Relaxed structures: R-3m KBiS2(10-11) on Fd-3m Si(110)

4 cells of KBiS2(10-11) on 6 of Si(110), with [01-1-1] along [1-10]; the film is strained by +3.5% and −1.2% in the plane and −0.4% along its normal. The learned potential PET-MAD placed the film on the substrate, for up to three pairs of terminations. DFT then relaxed up to 6 Å on each side of the interface, with the rest of the substrate held and the rest of the film rigid, and the same atoms of each slab alone.

The interface (24 Bi, 12 H, 24 K, 48 S and 144 Si atoms), relaxed in r2SCAN+rVV10:
252
Lattice="-7.6806 0 0 -3.8403 -16.293 0 0 0 60.48" pbc="T T F"
H -7.673 -14.07 7.912
H -3.832 -14.07 7.912
H -9.589 -11.713 7.912
H -5.749 -11.713 7.912
H -7.673 -8.639 7.912
H -3.832 -8.639 7.912
H -5.749 -6.282 7.912
H -1.909 -6.282 7.912
H -7.673 -3.208 7.912
H -3.832 -3.208 7.912
H -5.749 -0.851 7.912
H -1.909 -0.851 7.912
Si -9.593 -16.273 9.128
Si -5.753 -16.273 9.128
Si -7.672 -14.938 9.129
Si -3.832 -14.938 9.129
Si -9.593 -10.842 9.128
Si -5.753 -10.842 9.128
Si -7.672 -9.507 9.129
Si -3.832 -9.507 9.129
Si -5.753 -5.411 9.128
Si -1.913 -5.411 9.128
Si -7.672 -4.076 9.129
Si -3.832 -4.076 9.129
Si -7.675 -13.57 11.028
Si -3.834 -13.57 11.028
Si -9.594 -12.216 11.027
Si -5.754 -12.216 11.027
Si -7.675 -8.139 11.028
Si -3.834 -8.139 11.028
Si -5.754 -6.785 11.027
Si -1.913 -6.785 11.027
Si -7.675 -2.708 11.028
Si -3.834 -2.708 11.028
Si -5.754 -1.354 11.027
Si -1.914 -1.354 11.027
Si -9.598 -16.289 12.942
Si -5.758 -16.289 12.942
Si -7.677 -14.934 12.941
Si -3.836 -14.934 12.941
Si -9.598 -10.858 12.942
Si -5.758 -10.858 12.942
Si -7.677 -9.503 12.941
Si -3.836 -9.503 12.941
Si -5.758 -5.427 12.942
Si -1.918 -5.427 12.942
Si -7.677 -4.072 12.941
Si -3.836 -4.072 12.941
Si -7.681 -13.578 14.855
Si -3.84 -13.578 14.855
Si -9.601 -12.22 14.855
Si -5.76 -12.22 14.855
Si -7.681 -8.146 14.855
Si -3.84 -8.146 14.855
Si -5.76 -6.789 14.855
Si -1.92 -6.789 14.855
Si -7.681 -2.716 14.855
Si -3.84 -2.716 14.855
Si -5.76 -1.358 14.855
Si -1.92 -1.358 14.855
Si -7.681 -14.935 16.775
Si -3.84 -14.935 16.775
Si -9.601 -10.862 16.775
Si -5.76 -10.862 16.775
Si -7.681 -9.504 16.775
Si -3.84 -9.504 16.775
Si -5.76 -5.431 16.775
Si -1.92 -5.431 16.775
Si -7.681 -4.073 16.775
Si -3.84 -4.073 16.775
Si -5.76 0 16.775
Si -1.92 0 16.775
Si -7.681 -13.578 18.695
Si -3.84 -13.578 18.695
Si -9.601 -12.22 18.695
Si -5.76 -12.22 18.695
Si -7.681 -8.146 18.695
Si -3.84 -8.146 18.695
Si -5.76 -6.789 18.695
Si -1.92 -6.789 18.695
Si -7.681 -2.716 18.695
Si -3.84 -2.716 18.695
Si -5.76 -1.358 18.695
Si -1.92 -1.358 18.695
Si -7.681 -14.935 20.616
Si -3.84 -14.935 20.616
Si -9.601 -10.862 20.616
Si -5.76 -10.862 20.616
Si -7.681 -9.504 20.616
Si -3.84 -9.504 20.616
Si -5.76 -5.431 20.616
Si -1.92 -5.431 20.616
Si -7.681 -4.073 20.616
Si -3.84 -4.073 20.616
Si -5.76 0 20.616
Si -1.92 0 20.616
Si -7.681 -13.578 22.536
Si -3.84 -13.578 22.536
Si -9.601 -12.22 22.536
Si -5.76 -12.22 22.536
Si -7.681 -8.146 22.536
Si -3.84 -8.146 22.536
Si -5.76 -6.789 22.536
Si -1.92 -6.789 22.536
Si -7.681 -2.716 22.536
Si -3.84 -2.716 22.536
Si -5.76 -1.358 22.536
Si -1.92 -1.358 22.536
Si -7.681 -14.935 24.456
Si -3.84 -14.935 24.456
Si -9.601 -10.862 24.456
Si -5.76 -10.862 24.456
Si -7.681 -9.504 24.456
Si -3.84 -9.504 24.456
Si -5.76 -5.431 24.456
Si -1.92 -5.431 24.456
Si -7.681 -4.073 24.456
Si -3.84 -4.073 24.456
Si -5.76 0 24.456
Si -1.92 0 24.456
Si -3.834 -13.532 26.299
Si -5.785 -12.264 26.301
Si -7.697 -13.589 26.354
Si -9.59 -12.207 26.38
Si -3.843 -8.16 26.365
Si -7.689 -8.143 26.411
Si -5.744 -6.767 26.421
Si -1.943 -6.771 26.448
Si -7.7 -2.7 26.398
Si -5.736 -1.368 26.388
Si -1.931 -1.32 26.4
Si -3.806 -2.736 26.453
Si -9.611 -16.185 28.208
Si -3.829 -14.82 28.213
Si -5.802 -11.019 28.244
Si -3.905 -9.659 28.158
Si -5.733 -16.175 28.269
Si -7.681 -14.836 28.338
Si -7.671 -9.601 28.264
Si -5.679 -5.245 28.319
Si -7.757 -4.192 28.3
Si -9.622 -10.925 28.358
Si -1.991 -5.561 28.524
Si -3.745 -3.905 28.553
Si -5.753 -7.099 29.637
Si -7.677 -2.335 29.626
Si -3.911 -8.381 30.093
Si -3.818 -13.613 30.211
Si -5.829 -1.102 30.224
Si -7.772 -13.56 30.34
Si -5.761 -12.245 30.264
Si -7.551 -8.374 30.272
Si -1.765 -1.043 30.335
Si -9.663 -12.152 30.398
Si -1.953 -7.116 30.454
Si -3.803 -2.366 30.544
Bi -11.251 -15.809 31.84
Bi -5.497 -9.881 31.782
S -8.014 -14.936 31.925
S -9.846 -10.98 32.153
S -2.362 -6.398 32.346
S -3.849 -3.174 32.45
K -8.316 -4.002 32.748
K -7.379 -12.502 33.711
K -8.323 -8.485 33.72
K -2.616 -0.517 33.753
S -4.66 -13.982 34.639
S -6.515 -5.83 34.628
S -7.488 -1.758 34.687
S -5.63 -9.952 34.807
Bi -3.552 -11.703 35.449
Bi -5.439 -3.547 35.444
Bi -10.255 -15.734 35.519
Bi -4.447 -7.485 35.519
S -8.947 -13.152 36.368
S -2.214 -9.05 36.377
S -3.2 -5.059 36.352
S -4.142 -0.884 36.394
K -8.211 -6.398 37.11
K -1.521 -2.434 37.104
K -6.292 -14.554 37.162
K -7.29 -10.505 37.221
S -11.215 -15.93 37.977
S -4.494 -11.856 37.977
S -5.454 -7.783 37.977
S -6.414 -3.71 37.977
Bi -10.012 -13.46 38.879
Bi -3.291 -9.386 38.879
Bi -4.251 -5.313 38.879
Bi -5.211 -1.24 38.879
S -7.848 -15.066 39.786
S -8.809 -10.993 39.786
S -2.088 -6.92 39.786
S -3.048 -2.846 39.786
K -6.138 -12.364 40.631
K -7.098 -8.29 40.631
K -8.058 -4.217 40.631
K -1.338 -0.144 40.631
S -3.467 -13.738 41.474
S -4.427 -9.665 41.474
S -5.387 -5.592 41.474
S -6.347 -1.518 41.474
Bi -8.984 -15.341 42.376
Bi -9.944 -11.268 42.376
Bi -3.224 -7.195 42.376
Bi -4.184 -3.122 42.376
S -7.781 -12.874 43.283
S -8.741 -8.801 43.283
S -2.021 -4.728 43.283
S -2.981 -0.655 43.283
K -5.111 -14.245 44.128
K -6.071 -10.172 44.128
K -7.031 -6.099 44.128
K -7.991 -2.026 44.128
S -10.12 -15.62 44.971
S -3.399 -11.547 44.971
S -4.359 -7.473 44.971
S -5.319 -3.4 44.971
Bi -8.917 -13.15 45.873
Bi -2.196 -9.077 45.873
Bi -3.157 -5.004 45.873
Bi -4.117 -0.93 45.873
S -6.754 -14.756 46.78
S -7.714 -10.683 46.78
S -8.674 -6.61 46.78
S -1.953 -2.537 46.78
K -5.036 -12.071 47.594
K -6.956 -3.924 47.594
K -4.084 -16.151 47.673
K -6.004 -8.004 47.673
S -3.32 -9.411 48.413
S -5.24 -1.264 48.413
S -10.065 -13.444 48.562
S -4.305 -5.297 48.562
Bi -7.894 -14.974 49.381
Bi -8.808 -11.117 49.378
Bi -2.134 -6.827 49.381
Bi -3.048 -2.97 49.378
S -6.668 -12.663 50.184
S -8.588 -4.516 50.184
S -7.658 -8.509 50.483
S -1.897 -0.363 50.483
K -5 -10.046 51.048
K -6.92 -1.9 51.048
K -3.998 -13.911 51.37
K -5.918 -5.765 51.37
S -9.145 -15.6 51.875
S -9.977 -11.237 51.945
S -3.385 -7.453 51.875
S -4.217 -3.09 51.945
Bi -9.167 -8.938 52.561
Bi -3.407 -0.791 52.561

The strained slab of R-3m KBiS2(10-11) alone (24 Bi, 24 K and 48 S atoms), relaxed in r2SCAN+rVV10:
96
Lattice="-7.6806 0 0 -3.8403 -16.293 0 0 0 33.6" pbc="T T F"
Bi -3.999 -9.428 6.639
Bi -5.923 -1.283 6.64
S -8.949 -15.276 7.247
S -3.186 -7.128 7.248
S -9.787 -10.914 7.326
S -4.029 -2.769 7.324
K -7.247 -12.61 7.811
K -1.488 -4.46 7.815
K -8.172 -8.323 8.148
K -2.414 -0.179 8.145
S -5.513 -9.86 8.709
S -7.434 -1.712 8.712
S -4.583 -13.843 9.002
S -6.503 -5.695 9.003
Bi -10.105 -15.409 9.82
Bi -3.375 -11.568 9.799
Bi -4.344 -7.263 9.82
Bi -5.295 -3.421 9.8
S -8.873 -13.072 10.615
S -3.112 -4.926 10.615
S -2.182 -8.934 10.775
S -4.102 -0.787 10.775
K -7.181 -10.362 11.501
K -1.422 -2.215 11.508
K -6.216 -14.43 11.591
K -8.136 -6.285 11.591
S -11.224 -15.828 12.399
S -4.504 -11.755 12.399
S -5.464 -7.682 12.399
S -6.424 -3.609 12.399
Bi -10.021 -13.358 13.301
Bi -3.301 -9.285 13.301
Bi -4.261 -5.212 13.301
Bi -5.221 -1.139 13.301
S -7.858 -14.965 14.208
S -8.818 -10.892 14.208
S -2.098 -6.818 14.208
S -3.058 -2.745 14.208
K -6.148 -12.262 15.053
K -7.108 -8.189 15.053
K -8.068 -4.116 15.053
K -1.347 -0.043 15.053
S -3.476 -13.637 15.896
S -4.436 -9.564 15.896
S -5.397 -5.49 15.896
S -6.357 -1.417 15.896
Bi -8.994 -15.24 16.798
Bi -9.954 -11.167 16.798
Bi -3.234 -7.094 16.798
Bi -4.194 -3.021 16.798
S -7.791 -12.773 17.705
S -8.751 -8.7 17.705
S -2.03 -4.627 17.705
S -2.99 -0.554 17.705
K -5.12 -14.144 18.55
K -6.08 -10.071 18.55
K -7.04 -5.998 18.55
K -8.001 -1.925 18.55
S -10.13 -15.519 19.393
S -3.409 -11.445 19.393
S -4.369 -7.372 19.393
S -5.329 -3.299 19.393
Bi -8.927 -13.049 20.295
Bi -2.206 -8.976 20.295
Bi -3.166 -4.902 20.295
Bi -4.126 -0.829 20.295
S -6.763 -14.655 21.202
S -7.724 -10.582 21.202
S -8.684 -6.509 21.202
S -1.963 -2.435 21.202
K -5.045 -11.97 22.017
K -6.966 -3.823 22.017
K -4.094 -16.049 22.096
K -6.014 -7.903 22.096
S -3.33 -9.309 22.836
S -5.25 -1.163 22.836
S -10.075 -13.343 22.984
S -4.315 -5.196 22.984
Bi -7.904 -14.873 23.803
Bi -8.818 -11.016 23.801
Bi -2.143 -6.726 23.803
Bi -3.057 -2.869 23.801
S -6.678 -12.562 24.606
S -8.598 -4.415 24.606
S -7.667 -8.408 24.906
S -1.907 -0.262 24.906
K -5.009 -9.945 25.471
K -6.929 -1.799 25.471
K -4.008 -13.81 25.792
K -5.928 -5.664 25.792
S -9.155 -15.499 26.297
S -3.395 -7.352 26.297
S -9.987 -11.136 26.367
S -4.227 -2.989 26.367
Bi -9.177 -8.837 26.983
Bi -3.417 -0.69 26.983
